Relaxed surfaces of SiC (P63mc)

Miller indices refer to the conventional cell with roughly a = 3.1 Å, c = 5.0 Å. A slab's termination, or an adsorbate's site, needn't be the most stable one. Unless it was free, the lattice is the bulk crystal's, which may come from another functional.

A (10-13) slab (32 C and 32 Si atoms), relaxed in r2SCAN with the first 28 atoms held:
64
Lattice="6.1508 0 0 1.5377 9.4512 0 0 0 24.0963" pbc="T T F"
C 3.075 8.072 9.886
C 6.151 8.072 9.886
Si 1.538 9.158 9.942
Si 4.613 9.158 9.942
C 1.538 2.971 10.123
C 4.613 2.971 10.123
Si 3.075 2.556 11.128
Si 6.151 2.556 11.128
C 1.538 5.821 11.309
C 4.613 5.821 11.309
Si 3.075 6.906 11.365
Si 6.151 6.906 11.365
C 3.075 0.72 11.546
C 6.151 0.72 11.546
Si 1.538 0.304 12.55
Si 4.613 0.304 12.55
C 3.075 3.569 12.731
C 6.151 3.569 12.731
Si 1.538 4.654 12.787
Si 4.613 4.654 12.787
C 3.075 7.919 12.969
C 6.151 7.919 12.969
Si 1.538 7.504 13.973
Si 4.613 7.504 13.973
C 1.538 1.317 14.154
C 4.613 1.317 14.154
Si 3.075 2.403 14.21
Si 6.151 2.403 14.21
C 4.616 3.189 7.049
C 1.534 3.192 7.06
Si 1.922 9.196 7.058
Si 4.231 9.198 7.054
Si 3.079 4.009 7.345
Si 6.147 4.024 7.348
C 1.52 7.51 7.32
C 4.631 7.512 7.321
Si 3.076 7.047 8.183
Si 6.151 7.102 8.224
Si 4.613 1.979 8.447
C 3.08 0.919 8.45
C 6.146 0.918 8.45
Si 1.537 2.009 8.475
C 3.075 5.246 8.707
C 6.151 5.27 8.705
Si 1.534 4.825 9.705
Si 4.617 4.82 9.707
C 1.558 5.664 14.401
C 4.593 5.674 14.407
Si 6.148 5.328 15.412
Si 3.078 5.219 15.477
C 1.546 8.486 15.528
Si 4.689 0.137 15.668
Si 1.46 0.17 15.657
C 4.605 8.65 15.699
C 6.184 3.565 15.77
C 3.07 3.328 15.901
Si 4.721 2.872 16.541
Si 1.54 7.111 16.732
Si 4.604 7.153 16.772
C 0.684 1.341 16.917
C 5.422 1.25 16.996
Si 1.446 3.049 16.962
C 3.08 6.31 16.961
C 6.139 6.34 16.955

A (10-14) slab (36 C and 36 Si atoms), relaxed in r2SCAN with the first 28 atoms held:
72
Lattice="6.1508 0 0 0 11.7889 0 0 0 23.604" pbc="T T F"
Si 0 10.751 9.901
Si 3.075 10.751 9.901
Si 1.538 4.055 10.281
Si 4.613 4.055 10.281
C 1.538 2.182 10.475
C 4.613 2.182 10.475
C 0 7.274 10.855
C 3.075 7.274 10.855
Si 1.538 8.345 11.042
Si 4.613 8.345 11.042
Si 0 1.648 11.422
Si 3.075 1.648 11.422
C 0 11.564 11.616
C 3.075 11.564 11.616
C 1.538 4.867 11.996
C 4.613 4.867 11.996
Si 0 5.938 12.182
Si 3.075 5.938 12.182
Si 1.538 11.03 12.562
Si 4.613 11.03 12.562
C 1.538 9.157 12.756
C 4.613 9.157 12.756
C 0 2.46 13.136
C 3.075 2.46 13.136
Si 1.538 3.531 13.323
Si 4.613 3.531 13.323
Si 0 8.623 13.703
Si 3.075 8.623 13.703
Si 3.463 11.143 7.065
Si 5.763 11.143 7.065
C 0.02 9.46 7.152
C 3.056 9.46 7.152
C 1.538 2.787 7.451
C 4.613 2.784 7.461
Si 0.002 3.572 7.844
Si 3.073 3.572 7.844
Si 4.613 8.757 7.83
Si 1.538 8.857 7.954
C 4.613 7.001 8.259
C 1.538 7.067 8.322
C 0.009 0.363 8.576
C 3.067 0.363 8.576
Si 1.538 1.411 8.685
Si 4.613 1.436 8.715
Si 3.082 6.487 9.069
Si 6.145 6.487 9.069
C 0.001 4.617 9.363
C 3.074 4.617 9.363
C 4.613 9.691 9.74
C 1.538 9.713 9.758
C 0.022 6.755 13.943
C 3.053 6.755 13.943
C 4.613 11.781 14.232
C 1.538 0.158 14.405
Si 3.173 1.124 14.484
Si 6.053 1.124 14.484
Si 1.538 6.184 14.942
Si 4.613 6.309 14.895
C 4.613 4.518 15.036
C 1.538 4.251 15.126
Si 1.538 10.395 15.312
C 3.086 9.512 15.495
C 6.14 9.512 15.495
Si 4.613 10.629 15.725
C 3.891 2.092 15.924
C 5.335 2.092 15.924
Si 3.173 3.755 15.868
Si 6.053 3.755 15.868
Si 0.01 7.929 16.436
Si 3.065 7.929 16.436
C 1.538 7.085 16.557
C 4.613 7.134 16.557

A (10-14) slab (36 C and 36 Si atoms), relaxed in r2SCAN with the first 28 atoms held:
72
Lattice="3.0754 0 0 0 23.5779 0 0 0 23.9841" pbc="T T F"
Si 1.538 4.055 10.281
Si 1.538 15.844 10.281
C 1.538 2.182 10.475
C 1.538 13.971 10.475
C 0 7.274 10.855
C 0 19.063 10.855
Si 1.538 8.345 11.042
Si 1.538 20.133 11.042
Si 0 1.648 11.422
Si 0 13.437 11.422
C 0 11.564 11.616
C 0 23.353 11.616
C 1.538 4.867 11.996
C 1.538 16.656 11.996
Si 0 5.938 12.182
Si 0 17.727 12.182
Si 1.538 11.03 12.562
Si 1.538 22.819 12.562
C 1.538 9.157 12.756
C 1.538 20.946 12.756
C 0 2.46 13.136
C 0 14.249 13.136
Si 1.538 3.531 13.323
Si 1.538 15.32 13.323
Si 0 8.623 13.703
Si 0 20.412 13.703
C 0 6.75 13.897
C 0 18.539 13.897
Si 0 23.042 6.864
C 0 21.32 7.337
C 1.538 2.804 7.497
C 1.538 14.426 7.51
C 0 10.376 7.747
Si 0 3.598 7.862
Si 0 15.229 7.889
Si 1.538 9.299 8.035
Si 1.538 20.565 7.965
C 1.538 7.433 8.247
C 1.538 18.792 8.266
C 0 11.771 8.422
C 0 0.343 8.58
Si 1.538 12.92 8.558
Si 1.538 1.402 8.682
Si 0 6.704 9.006
Si 0 18.25 9.034
C 0 4.738 9.313
C 0 16.381 9.346
C 1.538 21.498 9.761
C 1.538 9.749 9.897
Si 0 22.538 9.864
Si 0 10.732 9.993
C 1.538 11.885 14.224
C 1.538 0.087 14.27
Si 0 12.897 14.426
Si 0 1.167 14.543
Si 1.538 6.235 14.895
Si 1.538 17.974 14.896
C 1.538 4.357 15.103
C 1.538 16.063 15.121
Si 1.538 22.312 15.439
C 0 9.609 15.511
C 0 21.322 15.546
Si 1.538 10.679 15.659
Si 0 3.539 15.752
Si 0 15.258 15.775
C 0 1.853 16.229
C 0 13.537 16.289
Si 0 8.011 16.405
Si 0 19.706 16.44
C 1.538 7.169 16.48
C 1.538 18.883 16.508
Si 1.538 12.662 17.147

A (10-16) slab (52 C and 52 Si atoms), relaxed in r2SCAN with the first 44 atoms held:
104
Lattice="6.1508 0 0 0 16.7586 0 0 0 24.2124" pbc="T T F"
C 1.538 6.332 10.069
C 4.613 6.332 10.069
Si 1.538 8.214 10.132
Si 4.613 8.214 10.132
C 1.538 13.865 10.336
C 4.613 13.865 10.336
Si 0 14.9 10.667
Si 3.075 14.9 10.667
C 0 3.792 10.871
C 3.075 3.792 10.871
Si 0 5.674 10.934
Si 3.075 5.674 10.934
C 0 11.325 11.139
C 3.075 11.325 11.139
Si 1.538 12.36 11.469
Si 4.613 12.36 11.469
C 1.538 1.252 11.674
C 4.613 1.252 11.674
Si 1.538 3.134 11.737
Si 4.613 3.134 11.737
C 1.538 8.785 11.941
C 4.613 8.785 11.941
Si 0 9.821 12.271
Si 3.075 9.821 12.271
Si 0 0.595 12.539
Si 3.075 0.595 12.539
C 0 15.471 12.476
C 3.075 15.471 12.476
C 0 6.246 12.743
C 3.075 6.246 12.743
Si 1.538 7.281 13.074
Si 4.613 7.281 13.074
C 1.538 12.932 13.278
C 4.613 12.932 13.278
Si 1.538 14.814 13.341
Si 4.613 14.814 13.341
C 1.538 3.706 13.546
C 4.613 3.706 13.546
Si 0 4.741 13.876
Si 3.075 4.741 13.876
C 0 10.392 14.08
C 3.075 10.392 14.08
Si 0 12.274 14.143
Si 3.075 12.274 14.143
Si 4.615 1.146 6.918
C 1.539 7.288 7.229
C 4.614 7.282 7.226
Si 0 8.011 7.683
Si 3.077 8.011 7.683
C 1.539 0.738 7.785
C 0.021 14.338 7.752
C 3.057 14.338 7.752
Si 3.116 16.166 7.827
Si 6.112 16.166 7.829
C 0.014 4.694 8.015
C 3.062 4.698 8.024
Si 1.536 5.677 8.147
Si 4.615 5.652 8.098
Si 4.614 13.501 8.343
Si 1.539 13.476 8.354
C 4.614 11.64 8.549
C 1.539 1.951 8.559
C 1.539 11.628 8.552
C 4.613 2.071 8.67
Si 3.105 3.162 8.949
Si 6.122 3.163 8.944
Si 0.001 10.882 9.233
Si 3.076 10.882 9.234
C 3.078 8.965 9.276
C 6.149 8.965 9.277
C 3.091 16.453 9.69
C 6.132 16.453 9.691
Si 4.612 0.712 9.919
Si 1.537 0.621 9.968
C 0.002 1.204 14.23
C 3.06 1.209 14.287
Si 1.526 2.196 14.63
Si 4.609 2.166 14.581
C 1.552 7.781 14.947
C 4.581 7.788 14.948
Si 1.537 9.7 14.992
Si 4.611 9.705 14.994
C 4.626 15.544 15.234
C 1.525 15.574 15.323
Si 6.139 7.005 15.433
Si 3.103 16.605 15.577
Si 6.125 16.68 15.56
C 3.068 5.069 15.827
C 0.013 5.214 15.787
Si 3.066 7.072 15.948
C 3.095 12.995 16.018
C 6.127 12.987 16.025
Si 1.53 13.903 15.988
Si 4.659 4.284 16.35
C 1.302 2.427 16.537
C 4.836 2.436 16.529
Si 4.617 14.094 16.459
C 0.018 1.732 16.666
Si 1.485 4.354 16.739
C 1.537 10.44 16.683
C 4.612 10.45 16.685
Si 0.001 11.275 16.706
Si 3.072 11.279 16.71
Si 3.082 1.476 17.39

A (20-23) slab (40 C and 40 Si atoms), relaxed in r2SCAN with the first 30 atoms held:
80
Lattice="6.1508 0 0 1.5377 12.8753 0 0 0 24.1623" pbc="T T F"
Si 1.538 0.12 10.73
Si 4.613 0.12 10.73
Si 1.538 3.201 10.904
Si 4.613 3.201 10.904
C 1.538 8.872 10.863
C 4.613 8.872 10.863
C 1.538 11.953 11.037
C 4.613 11.953 11.037
Si 3.075 5.731 11.774
Si 6.151 5.731 11.774
C 1.538 1.608 11.907
C 4.613 1.608 11.907
Si 3.075 8.812 11.948
Si 6.151 8.812 11.948
C 1.538 4.689 12.081
C 4.613 4.689 12.081
Si 1.538 11.343 12.818
Si 4.613 11.343 12.818
Si 3.075 1.548 12.992
Si 6.151 1.548 12.992
C 3.075 7.219 12.951
C 6.151 7.219 12.951
C 3.075 10.3 13.125
C 6.151 10.3 13.125
Si 1.538 4.078 13.863
Si 4.613 4.078 13.863
Si 1.538 7.16 14.037
Si 4.613 7.16 14.037
C 1.538 12.83 13.996
C 4.613 12.83 13.996
C 6.151 3.574 7.382
Si 2.951 12.17 7.641
Si 6.274 12.168 7.642
C 1.271 4.292 7.72
C 4.88 4.296 7.719
C 1.536 8.083 7.926
C 4.614 8.092 7.932
Si 3.073 8.941 7.916
Si 6.153 8.942 7.927
Si 3.076 4.475 8.458
Si 6.15 2.006 8.575
C 3.071 10.6 8.734
C 6.155 10.601 8.74
C 1.495 0.795 8.855
C 4.655 0.795 8.856
Si 3.075 1.687 8.884
Si 6.151 4.885 8.921
Si 1.568 7.321 9.609
Si 4.583 7.324 9.613
Si 1.54 10.476 9.84
Si 4.611 10.482 9.829
C 3.076 3.209 9.862
C 3.076 6.221 9.864
C 6.15 3.283 9.967
C 6.15 6.379 10.008
C 3.07 3.066 14.185
C 6.158 3.066 14.184
Si 3.084 9.652 14.81
Si 6.156 9.658 14.825
C 1.513 5.665 14.981
Si 4.617 0.022 15.142
Si 3.077 12.781 15.1
C 4.614 5.564 15.164
C 1.559 8.671 15.195
C 4.606 8.662 15.188
Si 6.248 2.315 16.036
Si 2.973 5.353 16.024
Si 2.983 2.287 16.055
C 3.089 11.075 16.1
C 6.162 11.141 16.104
C 1.532 1.257 16.207
C 4.619 1.508 16.206
Si 6.232 5.583 16.228
C 0.84 3.919 16.834
C 2.213 3.874 16.879
Si 1.542 10.447 16.863
Si 4.637 10.466 16.872
Si 1.579 8.052 17.028
Si 4.626 8.073 17.028
C 6.17 7.124 17.253
